Relaxed point defects in RhAl3S6 (R3)

Each is one defect in a periodic cell, named by the atoms that it adds and removes. Nearby atoms may have rearranged, and its site needn't be the most stable one. Unless it was free, the lattice is the bulk crystal's, which may come from another functional.

One S vacancy (Al18Rh6S35, charge +2), relaxed in r2SCAN:
59
Lattice="-3.0147 8.7027 -5.4153 -6.0294 6.9622 5.4153 6.0294 6.9622 5.4153" pbc="T T T"
Al -3.007 8.691 -3.028
S -0.907 5.061 -1.354
S -1.159 8.652 -1.362
S -3.796 10.308 -1.329
S -0.913 12.369 -1.345
S -4.178 13.902 -1.344
Al -0.046 6.931 -0.172
Al -2.974 12.221 -0.176
Rh -0.015 3.466 0.201
Rh -2.99 8.7 0.189
Rh -6.018 13.926 0.176
Rh 0.008 13.953 0.21
S 0.959 8.533 1.348
S -5.067 8.562 1.33
S 1.181 12.213 1.341
S -8.097 13.766 1.338
S -5.112 15.773 1.346
S 0.8 15.877 1.34
S 1.183 1.76 1.356
S -2.155 3.28 1.387
S 0.87 5.339 1.397
S -1.854 6.992 1.371
S -2.106 10.566 1.362
S -4.843 12.225 1.352
S -2.031 13.768 1.415
Al -3.022 5.234 2.41
Al 3.005 5.234 2.413
Al 0.026 10.42 2.361
Al -6.024 10.468 2.362
Al -3.185 15.418 2.61
Al -0.009 6.973 3
Al -3.038 12.104 3.001
Al 3.012 12.187 2.988
Al -6.052 17.4 3.006
Al 0.194 17.412 3.17
S 5.179 8.88 4.008
S -0.855 12.048 4.026
S 2.074 14.111 4.041
S -1.203 15.698 4.003
S -3.883 17.266 3.972
S -0.951 19.284 4.015
S -3.902 6.81 4.05
S 2.085 6.877 4.142
S -0.943 8.897 4.071
S -4.222 10.406 4.074
S 1.83 10.413 4.089
S -3.955 13.969 4.168
Al 3.192 8.743 5.034
Al -3.021 8.71 5.192
Al 0.006 13.971 5.214
Al -3.014 19.163 5.203
Rh -0.07 10.532 5.547
Rh -3.006 15.681 5.591
S -2.082 10.327 6.719
S -2.125 17.545 6.744
S 0.877 12.323 6.755
S -1.848 13.984 6.775
Al 0.023 13.902 8.379
S -1.191 12.18 9.475

One S vacancy (Al18Rh6S35, charge +1, atomic moments summing to 0.8 μB), relaxed in r2SCAN:
59
Lattice="-3.0147 8.7027 -5.4153 -6.0294 6.9622 5.4153 6.0294 6.9622 5.4153" pbc="T T T"
Al -3.01 8.695 -3.029
S -0.898 5.068 -1.358
S -1.162 8.667 -1.364
S -4.196 13.889 -1.369
S -3.807 10.31 -1.333
S -0.925 12.373 -1.342
Al -0.042 6.949 -0.169
Al -2.988 12.226 -0.184
Rh -0.006 3.469 0.194
Rh -2.998 8.702 0.183
Rh -6.023 13.922 0.17
Rh 0 13.96 0.204
S -5.081 8.552 1.311
S -8.098 13.765 1.34
S -2.081 13.822 1.348
S -5.134 15.771 1.347
S 0.797 15.88 1.333
S 1.174 1.761 1.352
S -2.147 3.28 1.38
S 0.877 5.343 1.39
S -1.855 6.993 1.362
S 0.953 8.552 1.361
S -2.107 10.572 1.362
S -4.845 12.228 1.351
S 1.174 12.208 1.352
Al -3.034 5.238 2.402
Al 3.021 5.21 2.402
Al 0.004 10.44 2.443
Al -6.01 10.46 2.371
Al -3.19 15.452 2.588
Al -0.013 6.975 3.007
Al -2.995 12.155 2.988
Al 3.008 12.176 2.994
Al -6.051 17.42 2.991
Al 0.18 17.415 3.156
S -0.907 12.073 4.012
S 2.073 14.11 4.036
S -1.212 15.699 3.989
S -3.895 17.261 3.998
S -0.961 19.282 4.015
S -3.895 6.823 4.054
S 2.1 6.876 4.124
S -0.911 8.861 4.096
S -4.199 10.424 4.07
S 1.85 10.412 4.108
S -4.2 20.88 4.066
S -3.965 13.996 4.155
Al 3.186 8.755 5.028
Al -2.999 8.721 5.196
Al -0.012 13.911 5.189
Al -3.023 19.156 5.213
Rh 0.003 10.438 5.632
Rh -3.01 15.681 5.595
S -2.053 10.276 6.774
S 0.891 12.307 6.763
S -1.846 13.971 6.773
S -2.116 17.542 6.751
Al 0.037 13.89 8.366
S -0.838 15.832 9.423

One Al vacancy (Al17Rh6S36, charge -3), loosely relaxed in r2SCAN:
59
Lattice="-3.0147 8.7027 -5.4153 -6.0294 6.9622 5.4153 6.0294 6.9622 5.4153" pbc="T T T"
Al -2.895 8.784 -2.986
S -0.911 5.113 -1.405
S -1.198 8.728 -1.305
S -3.903 10.311 -1.332
S -0.881 12.348 -1.307
Al -0.05 7.011 -0.26
Al -2.926 12.204 -0.243
Rh -0.034 3.482 0.146
Rh -6.007 13.893 0.143
Rh -3.019 8.68 0.198
Rh -0.02 13.947 0.204
S -2.081 3.339 1.341
S 0.891 5.349 1.335
S -4.839 12.194 1.337
S -8.099 13.778 1.32
S 1.13 1.88 1.367
S -1.848 6.98 1.36
S -5.105 8.534 1.392
S 0.955 8.54 1.358
S -2.109 10.57 1.366
S 1.169 12.212 1.358
S -2.09 13.801 1.371
S -5.207 15.701 1.365
S 0.929 15.823 1.386
Al 3.018 5.075 2.419
Al -3.017 5.223 2.427
Al -6.019 10.446 2.426
Al 0.011 10.435 2.412
Al -3.144 15.725 2.429
Al 3.019 12.216 2.943
Al 0.017 6.971 2.979
Al -3.027 12.181 2.979
Al 0.013 17.383 2.973
S -1.158 5.191 4.037
S 5.066 8.854 4.048
S 1.885 10.424 4.019
S -0.89 12.061 4.042
S -0.944 19.273 4.011
S -3.906 6.826 4.065
S 2.123 6.821 4.063
S -0.951 8.864 4.061
S -4.185 10.407 4.066
S -3.95 14.081 4.075
S 2.071 14.092 4.061
S -1.165 15.632 4.065
S -3.94 17.209 4.113
S -4.192 20.85 4.084
Al -3.031 19.074 5.149
Al 3.001 8.691 5.218
Al -0.006 13.937 5.228
Al -3.016 8.701 5.431
Rh 0.018 10.472 5.56
Rh -2.979 15.66 5.612
S 1.154 8.727 6.76
S -1.955 10.265 6.775
S 0.913 12.315 6.764
S -1.843 13.894 6.807
S -2.088 17.538 6.752
Al -0.013 13.9 8.409

One Al vacancy (Al17Rh6S36, charge -2, atomic moments summing to 0.8 μB), loosely relaxed in r2SCAN:
59
Lattice="-3.0147 8.7027 -5.4153 -6.0294 6.9622 5.4153 6.0294 6.9622 5.4153" pbc="T T T"
Al -2.94 8.75 -2.994
S -0.902 5.102 -1.394
S -1.202 8.7 -1.348
S -3.904 10.318 -1.345
S -0.896 12.326 -1.288
Al -0.033 7.002 -0.248
Al -2.948 12.209 -0.231
Rh -0.024 3.473 0.168
Rh -3.003 8.703 0.183
Rh -6.017 13.899 0.158
Rh -0.031 13.944 0.195
S 1.101 1.854 1.346
S -2.08 3.335 1.341
S -4.841 12.196 1.343
S -8.107 13.766 1.319
S -5.182 15.701 1.333
S 0.897 5.335 1.354
S -1.846 6.992 1.359
S -5.085 8.535 1.379
S 0.954 8.539 1.356
S -2.109 10.572 1.367
S 1.168 12.218 1.361
S -2.095 13.804 1.37
S 0.913 15.817 1.377
Al 3.041 5.092 2.42
Al -3.014 5.224 2.418
Al -6.016 10.443 2.414
Al 0.014 10.439 2.411
Al -3.125 15.728 2.447
Al 0.014 6.974 2.985
Al -3.022 12.189 2.988
Al 3.021 12.204 2.95
Al 0.002 17.386 2.978
S -1.169 5.193 4.036
S 5.072 8.861 4.043
S 1.879 10.423 4.022
S -0.888 12.061 4.045
S -0.942 19.285 4.017
S -3.91 6.843 4.088
S 2.125 6.82 4.053
S -0.947 8.865 4.066
S -4.179 10.407 4.07
S -3.951 14.082 4.079
S 2.076 14.091 4.061
S -1.166 15.635 4.066
S -3.947 17.212 4.112
S -4.194 20.85 4.085
Al 2.995 8.692 5.211
Al -0.007 13.937 5.225
Al -3.036 19.072 5.153
Al -2.995 8.721 5.408
Rh 0.017 10.471 5.566
Rh -2.982 15.667 5.609
S 1.155 8.733 6.764
S -1.953 10.266 6.787
S 0.917 12.317 6.764
S -1.836 13.909 6.807
S -2.088 17.535 6.754
Al -0.008 13.898 8.407

One Rh vacancy (Al18Rh5S36, charge -3), relaxed in r2SCAN:
59
Lattice="-3.0147 8.7027 -5.4153 -6.0294 6.9622 5.4153 6.0294 6.9622 5.4153" pbc="T T T"
S -1.862 10.457 -4.034
Al -3.017 8.701 -2.739
S -0.909 5.083 -1.358
S -1.109 8.768 -1.363
S -4.027 10.302 -1.353
S -0.943 12.323 -1.359
S -4.183 13.838 -1.333
Al -0.106 7.034 -0.206
Al -3.039 12.04 -0.187
Rh -0.002 3.493 0.192
Rh -6.031 13.915 0.191
Rh -0.017 13.925 0.171
S -2.106 3.373 1.303
S 0.919 5.348 1.333
S 0.943 8.539 1.347
S 1.146 12.171 1.282
S -2.073 13.792 1.34
S -5.074 15.795 1.291
S -1.832 7.028 1.431
S -5.085 8.529 1.444
S -2.158 10.577 1.439
S -4.871 12.209 1.38
S -8.107 13.79 1.372
S 0.906 15.785 1.377
Al 2.997 5.206 2.414
Al -2.964 5.28 2.394
Al -6.032 10.399 2.405
Al -0.068 10.456 2.381
Al -2.988 15.649 2.421
Al -0.063 6.901 2.939
Al -2.936 12.178 2.956
Al 2.946 12.189 2.962
Al -6.004 17.337 2.95
Al 0.043 17.461 2.965
S 1.812 10.39 4.033
S -3.95 14.077 4.042
S -3.876 17.262 4.034
S -3.924 6.816 4.076
S 2.086 6.82 4.057
S -0.937 8.875 4.059
S 5.049 8.871 4.094
S -4.192 10.427 4.084
S -0.851 12.086 4.09
S 2.132 13.983 4.059
S -1.151 15.651 4.072
S -0.959 19.327 4.056
Al -3.031 8.702 5.204
Al 2.998 8.69 5.228
Al 0.13 13.985 5.228
Al -3.01 19.167 5.217
Rh 0.007 10.449 5.603
Rh -3.015 15.655 5.59
S 1.176 8.738 6.777
S -2.062 10.275 6.774
S 0.904 12.317 6.788
S -1.877 13.921 6.766
S -2.135 17.533 6.774
Al -0.035 13.99 8.35
S -1.181 12.178 9.463

One Rh vacancy (Al18Rh5S36, charge -2, atomic moments summing to 0.7 μB), relaxed in r2SCAN:
59
Lattice="-3.0147 8.7027 -5.4153 -6.0294 6.9622 5.4153 6.0294 6.9622 5.4153" pbc="T T T"
S -1.875 10.47 -4.025
Al -2.997 8.699 -2.76
S -0.9 5.083 -1.359
S -1.115 8.778 -1.359
S -4.034 10.327 -1.387
S -0.944 12.327 -1.349
S -4.189 13.848 -1.339
Al -0.089 7.04 -0.22
Al -3.034 12.06 -0.177
Rh -0.005 3.487 0.195
Rh -6.028 13.919 0.194
Rh -0.007 13.926 0.18
S -2.085 3.359 1.308
S 0.913 5.351 1.332
S 0.944 8.543 1.347
S 1.141 12.182 1.289
S -2.068 13.785 1.339
S -5.083 15.798 1.29
S -1.833 7.007 1.408
S -5.095 8.548 1.41
S -2.167 10.563 1.442
S -4.871 12.212 1.373
S -8.102 13.787 1.38
S 0.916 15.766 1.394
Al 2.999 5.212 2.419
Al -2.964 5.269 2.402
Al -6.035 10.413 2.401
Al -0.07 10.457 2.383
Al -2.999 15.646 2.418
Al -0.056 6.915 2.942
Al -2.939 12.172 2.963
Al 2.966 12.175 2.963
Al -5.998 17.344 2.955
Al -0.007 17.442 2.972
S 1.817 10.398 4.042
S 2.112 13.98 4.048
S -3.95 14.078 4.04
S -3.878 17.262 4.04
S -3.921 6.824 4.079
S 2.091 6.821 4.057
S -0.932 8.876 4.059
S 5.064 8.858 4.097
S -4.194 10.426 4.08
S -0.855 12.081 4.095
S -1.161 15.64 4.072
S -0.96 19.328 4.055
Al -3.02 8.711 5.201
Al 2.994 8.69 5.22
Al 0.1 13.971 5.233
Al -3.012 19.165 5.216
Rh 0.006 10.45 5.607
Rh -3.016 15.653 5.592
S 1.175 8.734 6.773
S -2.064 10.277 6.778
S 0.913 12.314 6.789
S -1.867 13.934 6.773
S -2.136 17.531 6.771
Al -0.017 13.973 8.36
S -1.176 12.172 9.467

One interstitial S atom (Al18Rh6S37, charge -2), loosely relaxed in r2SCAN:
61
Lattice="-3.0147 8.7027 -5.4153 -6.0294 6.9622 5.4153 6.0294 6.9622 5.4153" pbc="T T T"
S -1.834 10.486 -3.979
Al -2.99 8.675 -2.932
Al -0.169 10.398 -2.181
S -0.87 8.229 -1.953
S -0.89 12.645 -1.585
S -0.931 5.03 -1.333
S -3.984 10.301 -1.32
Al -2.935 12.179 -0.352
Al -0.076 6.989 -0.239
S -1.322 10.428 -0.051
Rh -6.017 13.9 0.124
Rh 0.028 13.99 0.114
Rh -0.018 3.481 0.252
Rh -3.096 8.907 0.45
S -8.145 13.724 1.248
S -5.009 15.768 1.153
S 0.878 5.406 1.294
S 0.952 8.529 1.323
S -4.818 12.202 1.322
S 1.139 12.231 1.338
S -2.035 13.706 1.283
S -2.125 3.345 1.402
S -1.844 7.071 1.384
S -5.22 8.534 1.378
S 0.922 15.814 1.378
S -2.51 10.181 2.235
Al -0.134 10.416 2.288
Al -3.033 15.626 2.324
Al -3.036 5.254 2.407
Al -6.061 10.466 2.448
Al 0.043 6.956 2.989
Al 2.99 12.209 2.954
Al -3.051 12.265 3.001
Al -0.03 17.423 2.971
S -1.168 5.182 4.005
S -3.91 6.855 4.05
S 2.166 6.908 4.027
S 1.848 10.442 4.023
S -0.882 12.056 4.047
S -3.943 14.11 4.028
S -1.192 15.635 4.011
S -3.95 17.254 4.014
S -0.987 19.295 4.024
S -0.812 8.816 4.143
S 5.078 8.859 4.099
S 2.153 14.131 4.117
S -4.284 10.43 4.189
Al -2.965 8.724 5.244
Al 3.007 8.755 5.222
Al 0.024 13.932 5.157
Al -3.056 19.137 5.173
Rh 0.039 10.453 5.595
Rh -3.021 15.675 5.56
S -1.844 13.979 6.715
S 1.166 8.721 6.767
S -2.01 10.269 6.763
S 0.894 12.35 6.758
S -2.133 17.536 6.751
Al -2.965 12.231 7.653
Al -0.008 13.949 8.409
S -1.161 12.196 9.424

One interstitial S atom (Al18Rh6S37, charge -3, atomic moments summing to 0.8 μB), loosely relaxed in r2SCAN:
61
Lattice="-3.0147 8.7027 -5.4153 -6.0294 6.9622 5.4153 6.0294 6.9622 5.4153" pbc="T T T"
S -1.824 10.472 -3.982
Al -3.012 8.677 -2.894
Al -0.194 10.409 -2.134
S -0.891 8.246 -1.919
S -0.899 12.635 -1.605
S -4.002 10.317 -1.39
S -4.177 13.855 -1.401
S -0.939 5.023 -1.334
Al -2.952 12.143 -0.341
Al -0.099 6.975 -0.219
S -1.312 10.458 0.01
Rh -6.014 13.89 0.13
Rh 0.026 13.988 0.1
Rh -0.023 3.467 0.258
Rh -3.08 8.993 0.542
S -8.144 13.731 1.249
S -5.011 15.757 1.161
S 0.907 5.388 1.279
S 0.95 8.525 1.32
S -4.818 12.2 1.334
S 1.142 12.222 1.307
S -2.04 13.71 1.277
S -2.163 3.36 1.364
S -1.822 7.021 1.417
S -5.202 8.547 1.379
S 0.916 15.811 1.367
S -2.515 10.238 2.312
Al -0.149 10.425 2.269
Al -3.03 15.629 2.32
Al -3.024 5.253 2.405
Al -6.054 10.462 2.458
Al 2.965 12.204 2.941
Al -0.012 17.444 2.936
Al 0.027 6.922 2.969
Al -3.034 12.297 3.021
S -3.909 6.851 4.049
S 2.161 6.899 4.013
S 1.838 10.424 3.998
S -0.859 12.086 4.049
S -3.953 14.12 4.029
S -1.183 15.649 4.004
S -3.949 17.257 4.006
S -0.99 19.295 4.019
S -0.806 8.793 4.137
S 5.074 8.849 4.098
S 2.149 14.075 4.085
S -4.284 10.432 4.208
Al 0.056 13.948 5.147
Al 2.998 8.749 5.205
Al -3.049 19.141 5.171
Al -2.959 8.717 5.251
Rh 0.042 10.453 5.58
Rh -3.021 15.677 5.555
S -1.834 13.982 6.708
S -2.129 17.536 6.748
S 1.16 8.72 6.756
S -1.995 10.269 6.757
S 0.898 12.351 6.756
Al -2.954 12.227 7.646
Al -0.001 13.955 8.392
S -1.156 12.196 9.413

One interstitial Al atom (Al19Rh6S36, charge +3), relaxed in r2SCAN:
61
Lattice="-3.0147 8.7027 -5.4153 -6.0294 6.9622 5.4153 6.0294 6.9622 5.4153" pbc="T T T"
S -1.874 10.484 -4.017
Al -2.99 8.64 -3.06
S -1.195 8.681 -1.383
S -0.944 12.358 -1.357
S -0.941 5.108 -1.295
S -4.003 10.393 -1.293
Al 0.023 6.997 -0.203
Al -2.98 12.266 -0.188
Al -6.026 10.44 0.027
Rh -6.073 13.918 0.147
Rh -0.008 3.492 0.244
Rh -2.988 8.766 0.174
Rh -0.001 13.914 0.183
S -2.1 3.374 1.309
S -1.816 7.076 1.344
S 0.987 8.542 1.329
S -2.117 10.624 1.349
S -4.976 12.185 1.329
S -8.113 13.713 1.324
S -5.208 15.768 1.32
S 0.938 15.782 1.299
S 0.878 5.364 1.356
S -5.045 8.679 1.351
S 1.183 12.206 1.377
S -2.063 13.793 1.413
Al -3.129 15.671 2.344
Al 3.006 5.193 2.374
Al -2.94 5.321 2.365
Al 0.019 10.432 2.385
Al -0.021 17.395 2.642
Al -6.018 10.445 2.778
Al 0.016 6.988 3.004
Al 2.99 12.258 3.043
Al -6.054 17.409 3.01
Al -2.914 12.173 3.054
S -3.929 6.834 4.019
S 2.135 6.791 4.035
S -0.93 8.896 4.043
S 1.852 10.43 4.023
S -3.95 14.073 4.007
S -3.913 17.218 4.047
S -1.193 5.224 4.063
S 5.114 8.811 4.119
S -4.146 10.467 4.146
S -0.835 12.053 4.071
S 2.085 14.138 4.085
S -1.054 15.68 4.122
S -0.967 19.175 4.107
S -4.225 20.807 4.059
Al 2.986 8.693 5.105
Al -3.013 8.693 5.22
Al -3.09 19.108 5.212
Al 0.047 13.873 5.256
Rh 0.007 10.447 5.592
Rh -2.989 15.621 5.571
S 1.125 8.68 6.697
S -2.029 17.437 6.746
S -2.053 10.256 6.768
S 0.926 12.3 6.836
S -1.809 13.936 6.765
Al -0.059 13.844 8.459

One interstitial Al atom (Al19Rh6S36, charge +2, atomic moments summing to 0.8 μB), loosely relaxed in r2SCAN:
61
Lattice="-3.0147 8.7027 -5.4153 -6.0294 6.9622 5.4153 6.0294 6.9622 5.4153" pbc="T T T"
S -1.878 10.482 -4.015
Al -2.993 8.64 -3.052
S -1.189 8.683 -1.381
S -0.947 12.352 -1.355
S -0.933 5.112 -1.295
S -4.006 10.386 -1.3
S -4.211 13.927 -1.342
Al 0.024 6.999 -0.197
Al -2.985 12.261 -0.184
Al -6.028 10.438 0.008
Rh -0.01 3.493 0.241
Rh -2.984 8.759 0.175
Rh -6.073 13.929 0.17
Rh 0.001 13.915 0.174
S -2.108 3.387 1.293
S 0.967 8.542 1.345
S -5.049 8.673 1.346
S -4.954 12.177 1.349
S -8.11 13.717 1.329
S -5.193 15.79 1.35
S 0.95 15.781 1.278
S 0.88 5.364 1.358
S -1.824 7.055 1.354
S -2.111 10.616 1.35
S 1.184 12.204 1.371
S -2.061 13.799 1.41
Al 3.008 5.196 2.374
Al -2.952 5.316 2.388
Al 0.015 10.432 2.39
Al -3.118 15.679 2.367
Al -0.02 17.395 2.623
Al -6.005 10.452 2.763
Al -0.002 6.987 2.999
Al -2.937 12.172 3.035
Al 3 12.246 3.025
Al -6.04 17.41 3.004
S -3.942 6.843 4.016
S 2.127 6.793 4.027
S -0.943 8.89 4.041
S 1.852 10.432 4.015
S -3.943 14.072 4.02
S 5.111 8.818 4.108
S -0.851 12.054 4.066
S 2.086 14.128 4.078
S -1.055 15.689 4.117
S -3.914 17.219 4.058
S -0.947 19.156 4.103
S -4.213 20.806 4.053
S -4.144 10.458 4.151
Al 2.982 8.696 5.095
Al -3.013 8.687 5.229
Al -3.076 19.105 5.21
Al 0.041 13.875 5.251
Rh 0.007 10.448 5.585
Rh -2.993 15.621 5.597
S 1.12 8.677 6.683
S -2.059 10.269 6.771
S 0.924 12.296 6.831
S -1.805 13.937 6.773
S -2.031 17.452 6.762
Al -0.051 13.851 8.449

One interstitial Rh atom (Al18Rh7S36, charge +3), loosely relaxed in r2SCAN:
61
Lattice="-3.0147 8.7027 -5.4153 -6.0294 6.9622 5.4153 6.0294 6.9622 5.4153" pbc="T T T"
S -2.002 10.537 -3.929
Al -3.081 8.621 -3.009
Rh -3.03 12.188 -2.454
S -0.865 5.106 -1.415
S -1.2 8.711 -1.409
S -4.02 10.285 -1.389
S -0.889 12.256 -1.358
Al -0.087 7.027 -0.287
Rh -0.006 3.477 0.025
Al -2.999 12.155 0.089
Rh -2.991 8.727 0.171
Rh -6.035 13.912 0.181
Rh -0.032 13.929 0.18
S -1.849 7.032 1.336
S -5.067 8.539 1.324
S 0.953 8.541 1.315
S -8.083 13.766 1.328
S -5.134 15.789 1.312
S 0.859 15.784 1.322
S -2.113 10.532 1.418
S -4.88 12.233 1.383
S 1.177 12.224 1.355
S -2.055 13.778 1.401
S -1.931 3.425 1.492
S 0.913 5.177 1.472
Al -6.045 10.42 2.322
Al -3.06 5.319 2.44
Al 0.042 10.465 2.405
Al -3.016 15.683 2.405
Al 0.03 7.071 2.944
Al 3.031 12.165 2.985
Al -5.939 17.336 2.96
Al -0.131 17.381 2.979
Al -3.004 12.185 3.097
S -1.167 5.3 4.013
S 2.105 6.766 4
S -0.874 8.899 4.048
S 5.055 8.87 3.988
S -4.185 10.37 4.011
S -0.946 19.331 4.028
S -3.942 6.872 4.138
S 1.903 10.421 4.122
S -0.864 12.035 4.063
S -3.981 14.06 4.12
S 2.096 14.081 4.058
S -1.196 15.616 4.054
S -3.887 17.244 4.052
S -4.197 20.863 4.074
Al 3.003 8.588 5.111
Al -2.911 8.748 5.142
Al 0.007 13.919 5.205
Al -3.01 19.148 5.201
Rh 0.036 10.446 5.608
Rh -3.013 15.654 5.598
S 1.199 8.732 6.723
S -2.131 17.536 6.743
S -2.036 10.249 6.765
S 0.904 12.325 6.778
S -1.839 13.947 6.759
Al -2.905 12.158 7.826
Al -0.007 13.922 8.391

One interstitial Rh atom (Al18Rh7S36, charge +2, atomic moments summing to 0.8 μB), loosely relaxed in r2SCAN:
61
Lattice="-3.0147 8.7027 -5.4153 -6.0294 6.9622 5.4153 6.0294 6.9622 5.4153" pbc="T T T"
S -1.941 10.499 -3.973
Al -3.072 8.632 -3.015
Rh -3.013 12.18 -2.465
S -0.87 5.11 -1.412
S -1.196 8.703 -1.401
S -3.995 10.285 -1.412
S -0.857 12.271 -1.339
Al -0.087 7.018 -0.274
Rh -0.004 3.478 0.05
Al -2.975 12.179 0.047
Rh -2.993 8.722 0.168
Rh -6.035 13.917 0.183
Rh 0.001 13.928 0.194
S -1.848 7.028 1.343
S -5.069 8.544 1.326
S 0.948 8.528 1.323
S -8.09 13.761 1.337
S -5.131 15.784 1.325
S 0.871 15.797 1.337
S -2.033 3.378 1.382
S -2.109 10.542 1.398
S -4.866 12.227 1.367
S 1.183 12.215 1.354
S -2.044 13.783 1.399
S 0.906 5.178 1.492
Al -6.034 10.426 2.344
Al 3.112 5.197 2.443
Al -3.059 5.285 2.415
Al 0.037 10.458 2.407
Al -3.016 15.68 2.413
Al 0.025 7.063 2.974
Al 3.028 12.171 2.982
Al -5.95 17.347 2.969
Al -0.105 17.396 2.958
Al -3.006 12.183 3.069
S -1.193 5.286 4.004
S 2.115 6.791 4.029
S 5.067 8.874 3.997
S -4.178 10.383 4.011
S -0.945 19.325 4.032
S -3.934 6.858 4.113
S -0.909 8.9 4.051
S 1.87 10.422 4.078
S -0.872 12.041 4.058
S -3.98 14.051 4.123
S 2.089 14.082 4.059
S -1.192 15.627 4.057
S -3.888 17.241 4.059
S -4.181 20.866 4.079
Al -2.959 8.738 5.178
Al 3.015 8.653 5.161
Al 0.003 13.925 5.205
Al -3.004 19.141 5.204
Rh 0.02 10.449 5.6
Rh -3.013 15.649 5.603
S 1.174 8.727 6.737
S -2.122 17.53 6.748
S -2.041 10.261 6.766
S 0.894 12.325 6.771
S -1.841 13.945 6.768
Al -0.002 13.926 8.394

S in place of one Al atom (Al17Rh6S37, charge +3), relaxed in r2SCAN:
60
Lattice="-3.0147 8.7027 -5.4153 -6.0294 6.9622 5.4153 6.0294 6.9622 5.4153" pbc="T T T"
Al -3.048 8.629 -3.014
Al 0.009 10.431 -2.285
S -1.198 8.658 -1.367
S -3.874 10.307 -1.398
S -0.945 12.349 -1.363
S -0.894 5.058 -1.347
S -4.191 13.901 -1.349
Al -0.017 6.954 -0.209
Al -3.022 12.184 -0.201
Rh 0.001 13.931 0.147
Rh 0.028 3.459 0.19
Rh -3.005 8.708 0.178
Rh -6.022 13.953 0.216
S -2.04 3.312 1.33
S 0.884 5.342 1.342
S 1.176 12.245 1.334
S -2.055 13.777 1.335
S 0.89 15.792 1.332
S 1.187 1.832 1.376
S -1.868 7.011 1.385
S -5.067 8.543 1.365
S 0.92 8.544 1.351
S -2.119 10.555 1.368
S -4.855 12.193 1.369
S -8.09 13.75 1.35
S -5.183 15.771 1.402
Al -2.974 5.188 2.377
Al 2.97 5.275 2.411
Al -6.081 10.42 2.361
Al 0.018 10.491 2.355
Al -2.939 15.678 2.413
Al -0.011 6.928 2.988
Al -2.978 12.207 2.977
Al 3 12.17 3.003
Al 0.019 17.403 2.998
S 2.102 6.833 4.048
S 5.091 8.865 4.043
S -3.976 14.097 4.023
S -3.908 6.806 4.133
S -0.919 8.878 4.119
S -4.188 10.426 4.111
S 1.801 10.415 4.062
S -0.894 12.052 4.061
S 2.083 14.086 4.062
S -1.171 15.651 4.07
S -3.891 17.257 4.06
S -0.911 19.33 4.061
Al 3.01 8.707 5.194
Al 0.006 13.939 5.2
Al -3.002 19.146 5.206
S -3.012 8.709 5.288
Rh -0.03 10.445 5.63
Rh -3.029 15.654 5.593
S 1.184 8.752 6.774
S -2.024 10.254 6.81
S 0.914 12.318 6.769
S -1.868 13.953 6.758
S -2.153 17.522 6.767
Al -0.039 13.945 8.376
S -1.167 12.145 9.433

S in place of one Al atom (Al17Rh6S37, charge +1), loosely relaxed in r2SCAN:
60
Lattice="-3.0147 8.7027 -5.4153 -6.0294 6.9622 5.4153 6.0294 6.9622 5.4153" pbc="T T T"
S -3.023 8.708 -3.101
S -0.94 12.354 -1.354
S -0.892 5.076 -1.349
S -1.164 8.691 -1.312
S -3.927 10.312 -1.311
S -4.204 13.902 -1.348
Al 0.009 6.95 -0.191
Al -3.008 12.208 -0.189
Rh -0.008 3.473 0.195
Rh -3.017 8.705 0.182
Rh -6.04 13.934 0.199
Rh 0.011 13.928 0.19
S 1.182 1.818 1.347
S -2.075 3.313 1.356
S 0.889 5.346 1.365
S -1.844 6.995 1.359
S -5.084 8.544 1.355
S 0.952 8.552 1.357
S -2.128 10.575 1.356
S -4.859 12.224 1.363
S 1.179 12.219 1.361
S -8.06 13.72 1.362
S -2.057 13.764 1.365
S -5.141 15.799 1.356
S 0.84 15.783 1.355
Al -3.016 5.225 2.401
Al 3.011 5.224 2.408
Al -6.024 10.445 2.408
Al -0.008 10.449 2.399
Al -3.013 15.653 2.412
Al -0.002 6.958 2.997
Al -3.011 12.179 3.008
Al 3.005 12.173 3.023
Al -6.02 17.401 3.018
Al -0.015 17.419 3.023
S -3.912 6.822 4.059
S 2.124 6.815 4.06
S -0.925 8.869 4.052
S 5.087 8.869 4.056
S -4.198 10.413 4.062
S 1.819 10.428 4.06
S -0.897 12.032 4.069
S -3.948 14.087 4.064
S 2.079 14.077 4.094
S -1.178 15.643 4.069
S -3.907 17.249 4.058
S -0.947 19.325 4.054
S -4.186 20.863 4.061
Al -2.984 8.694 5.17
Al 3.004 8.732 5.175
Al -0.026 13.923 5.222
Al -3.041 19.13 5.178
Rh -0.005 10.436 5.614
Rh -3.016 15.673 5.611
S 1.184 8.712 6.777
S -2.084 10.273 6.782
S 0.892 12.308 6.77
S -1.852 13.959 6.782
S -2.12 17.562 6.776
Al -0.001 13.926 8.401
